Relaxed structures: R-3m RbSmO2(0001) on P63/mmc GaS(0001)

2 cells of RbSmO2(0001) on 2 of GaS(0001), with [11-20] along [11-20]; the film is strained by +0.2% and +0.2% in the plane and +0.0% along its normal. The learned potential PET-MAD placed the film on the substrate, for up to three pairs of terminations. DFT then relaxed up to 6 Å on each side of the interface, with the rest of the substrate held and the rest of the film rigid, and the same atoms of each slab alone.

The interface (12 Ga, 12 O, 6 Rb, 12 S and 6 Sm atoms), relaxed in r2SCAN+rVV10:
48
Lattice="3.5784 0 0 0 6.198 0 0 0 56" pbc="T T F"
S 0 2.069 7.109
S 1.789 5.168 7.109
Ga 1.789 1.036 8.19
Ga 0 4.135 8.19
Ga 1.791 1.032 10.635
Ga 0.002 4.131 10.635
S 0 2.066 11.711
S 1.789 5.165 11.711
S 1.789 1.033 14.863
S 0 4.132 14.863
Ga 0 2.066 15.936
Ga 1.789 5.165 15.936
Ga 0 2.066 18.373
Ga 1.789 5.165 18.373
S 1.789 1.033 19.447
S 0 4.132 19.447
S 0 2.066 22.598
S 1.789 5.165 22.598
Ga 1.789 1.033 23.658
Ga 0 4.128 23.661
Ga 1.789 1.042 26.088
Ga 0 4.123 26.093
S 0 2.066 27.187
S 1.789 5.17 27.175
Rb 3.576 0.012 30.149
O 1.786 5.135 31.953
O 3.575 1.871 32.082
Sm 3.576 3.991 33.055
Sm 1.786 0.919 33.23
O 1.786 3.026 34.297
O 3.575 6.033 34.369
Rb 3.576 1.943 36.392
Rb 1.787 5.042 36.392
O 1.787 0.91 38.464
O 3.576 4.009 38.464
Sm 1.787 2.976 39.642
Sm 3.576 6.075 39.642
O 3.576 1.943 40.821
O 1.787 5.042 40.821
Rb 1.787 0.91 42.893
Rb 3.576 4.009 42.893
O 3.572 6.101 44.926
O 1.784 2.931 44.978
Sm 1.784 5.022 46.014
Sm 3.571 1.959 46.149
O 3.575 4.06 47.101
O 1.786 0.825 47.22
Rb 3.575 5.93 49.027

The strained slab of R-3m RbSmO2(0001) alone (12 O, 6 Rb and 6 Sm atoms), relaxed in r2SCAN+rVV10:
24
Lattice="3.5784 0 0 0 6.198 0 0 0 32" pbc="T T F"
Rb 0.001 0.048 6.551
O 1.79 5.158 8.276
O 0.001 1.883 8.422
Sm 0.001 4.002 9.414
Sm 1.79 0.932 9.596
O 1.79 3.044 10.641
O 0.001 6.04 10.716
Rb 0.002 1.956 12.75
Rb 1.791 5.054 12.75
O 1.791 0.923 14.822
O 0.002 4.021 14.822
Sm 1.791 2.988 16.001
Sm 0.002 6.087 16.001
O 0.002 1.956 17.179
O 1.791 5.054 17.179
Rb 1.791 0.923 19.251
Rb 0.002 4.021 19.251
O 1.788 2.943 21.336
O 3.576 6.114 21.284
Sm 1.788 5.034 22.372
Sm 3.575 1.972 22.507
O 0.001 4.073 23.459
O 1.79 0.837 23.578
Rb 0.001 5.942 25.386
